Relaxed surfaces of CuSi2 (Fm-3m)

Miller indices refer to the conventional cell with roughly a = 5.5 Å. A slab's termination, or an adsorbate's site, needn't be the most stable one. Unless it was free, the lattice is the bulk crystal's, which may come from another functional.

A (100) slab (12 Cu and 24 Si atoms), relaxed in r2SCAN with the first 22 atoms held:
36
Lattice="5.6114 0 0 0 5.6114 0 0 0 30.9742" pbc="T T F"
Si 1.403 1.403 11.279
Si 4.209 1.403 11.279
Si 1.403 4.209 11.279
Si 4.209 4.209 11.279
Cu 0 0 12.681
Cu 2.806 2.806 12.681
Si 1.403 1.403 14.084
Si 4.209 1.403 14.084
Si 1.403 4.209 14.084
Si 4.209 4.209 14.084
Cu 2.806 0 15.487
Cu 0 2.806 15.487
Si 1.403 1.403 16.89
Si 4.209 1.403 16.89
Si 1.403 4.209 16.89
Si 4.209 4.209 16.89
Cu 0 0 18.293
Cu 2.806 2.806 18.293
Si 1.403 1.403 19.696
Si 4.209 1.403 19.696
Si 1.403 4.209 19.696
Si 4.209 4.209 19.696
Cu 0 0 7.89
Si 1.573 1.573 8.485
Si 4.039 1.573 8.485
Si 1.573 4.039 8.485
Si 4.039 4.039 8.485
Cu 2.806 0 10.012
Cu 0 2.806 10.012
Cu 2.806 0 20.963
Cu 0 2.806 20.963
Si 1.233 1.233 22.49
Si 4.378 1.233 22.49
Si 1.233 4.378 22.49
Si 4.378 4.378 22.49
Cu 2.806 2.806 23.084

A (100) slab (6 Cu and 12 Si atoms), relaxed in r2SCAN with the first 9 atoms held:
18
Lattice="3.9679 0 0 0 3.9679 0 0 0 29.5714" pbc="T T F"
Si 1.984 0 11.279
Si 0 1.984 11.279
Cu 0 0 12.681
Si 1.984 0 14.084
Si 0 1.984 14.084
Cu 1.984 1.984 15.487
Si 1.984 0 16.89
Si 0 1.984 16.89
Cu 0 0 18.293
Cu 0 0 7.423
Si 1.984 0 8.518
Si 0 1.984 8.518
Cu 1.984 1.984 9.951
Si 1.984 0 19.652
Si 0 1.984 19.652
Cu 1.984 1.984 20.923
Si 1.984 0 22.412
Si 0 1.984 22.412

A (210) slab (20 Cu and 40 Si atoms), relaxed in r2SCAN with the first 20 atoms held:
60
Lattice="5.6114 0 0 0 12.5475 0 0 0 26.6875" pbc="T T F"
Cu 0 5.019 11.462
Cu 2.806 11.293 11.462
Si 1.403 3.137 12.089
Si 4.209 3.137 12.089
Si 1.403 9.411 12.089
Si 4.209 9.411 12.089
Cu 0 1.255 12.716
Cu 2.806 7.528 12.716
Si 1.403 5.646 13.344
Si 4.209 5.646 13.344
Si 1.403 11.92 13.344
Si 4.209 11.92 13.344
Cu 2.806 3.764 13.971
Cu 0 10.038 13.971
Si 1.403 1.882 14.598
Si 4.209 1.882 14.598
Si 1.403 8.156 14.598
Si 4.209 8.156 14.598
Cu 2.806 0 15.226
Cu 0 6.274 15.226
Si 1.611 5.345 7.327
Si 4 5.345 7.327
Cu 0 3.613 7.697
Si 1.203 7.579 8.193
Si 4.409 7.579 8.193
Si 1.542 1.773 8.266
Si 4.069 1.773 8.266
Cu 2.806 9.263 8.356
Cu 0 0.02 8.895
Cu 2.806 5.934 9.353
Si 1.302 10.646 9.492
Si 4.309 10.646 9.492
Si 1.292 4.105 9.614
Si 4.319 4.105 9.614
Cu 2.806 2.377 10.291
Cu 0 8.757 10.305
Si 1.359 0.527 10.759
Si 4.252 0.527 10.759
Si 1.371 6.896 10.893
Si 4.24 6.896 10.893
Si 1.435 10.671 15.794
Si 4.177 10.671 15.794
Si 1.447 4.492 15.929
Si 4.165 4.492 15.929
Cu 0 2.642 16.396
Cu 2.806 8.81 16.383
Si 1.514 0.914 17.074
Si 4.098 0.914 17.074
Si 1.504 6.92 17.195
Si 4.108 6.92 17.195
Cu 0 11.632 17.334
Cu 2.806 4.999 17.793
Cu 0 8.304 18.332
Si 1.263 3.246 18.421
Si 4.348 3.246 18.421
Si 1.603 9.987 18.495
Si 4.008 9.987 18.495
Cu 2.806 1.406 18.99
Si 1.195 12.222 19.361
Si 4.417 12.222 19.361

A (311) slab (18 Cu and 36 Si atoms), relaxed in r2SCAN with the first 26 atoms held:
54
Lattice="3.9679 0 0 0 13.1599 0 0 0 29.3671" pbc="T T F"
Si 1.984 4.187 11.3
Si 0 10.767 11.3
Si 0 5.982 12.146
Si 1.984 12.562 12.146
Cu 0 3.589 12.569
Cu 1.984 10.169 12.569
Si 0 1.196 12.992
Si 1.984 7.776 12.992
Si 1.984 2.991 13.838
Si 0 9.571 13.838
Cu 1.984 0.598 14.261
Cu 0 7.178 14.261
Si 0 4.785 14.684
Si 1.984 11.365 14.684
Si 0 0 15.53
Si 1.984 6.58 15.53
Cu 1.984 4.187 15.952
Cu 0 10.767 15.952
Si 1.984 1.795 16.375
Si 0 8.374 16.375
Si 0 3.589 17.221
Si 1.984 10.169 17.221
Cu 0 1.196 17.644
Cu 1.984 7.776 17.644
Si 1.984 5.384 18.067
Si 0 11.964 18.067
Si 1.984 1.444 7.291
Si 0 2.79 7.397
Cu 0 4.999 7.936
Cu 1.984 12.378 7.92
Si 1.984 10.029 8.053
Si 0 11.578 8.826
Si 1.984 5.349 8.966
Cu 1.984 2.954 9.286
Cu 0 9.23 9.27
Si 0 6.88 9.475
Si 1.984 0.643 9.756
Si 0 2.292 10.504
Si 1.984 8.939 10.534
Cu 0 13.082 10.88
Cu 1.984 6.585 10.982
Si 1.984 0.576 18.814
Si 0 7.474 19.064
Cu 1.984 11.392 19.236
Cu 0 5.015 19.277
Si 0 2.62 19.696
Si 1.984 9.051 19.678
Si 1.984 4.26 20.61
Cu 1.984 1.9 20.705
Cu 0 8.997 21.031
Si 0 11.35 20.967
Si 1.984 12.763 21.265
Si 0 6.34 21.353
Si 1.984 7.705 21.898

A (211) slab (10 Cu and 20 Si atoms), relaxed in r2SCAN with the first 12 atoms held:
30
Lattice="3.9679 0 0 0 9.7192 0 0 0 24.4488" pbc="T T F"
Cu 0 0 10.506
Si 0 2.43 10.506
Si 0 7.289 10.506
Si 1.984 4.05 11.652
Cu 1.984 6.479 11.652
Si 1.984 8.909 11.652
Si 0 0.81 12.797
Cu 0 3.24 12.797
Si 0 5.67 12.797
Cu 1.984 0 13.943
Si 1.984 2.43 13.943
Si 1.984 7.289 13.943
Si 1.984 7.261 7.205
Si 1.984 2.313 7.26
Cu 1.984 9.641 7.483
Si 0 3.714 7.866
Cu 0 6.144 8.194
Si 0 8.599 8.22
Si 1.984 5.675 9.403
Si 1.984 0.937 9.547
Cu 1.984 3.303 9.463
Si 0 8.782 14.902
Si 0 4.044 15.046
Cu 0 6.416 14.986
Si 1.984 1.121 16.228
Cu 1.984 3.575 16.255
Si 1.984 6.005 16.582
Cu 0 0.078 16.966
Si 0 2.458 17.244
Si 0 7.406 17.189
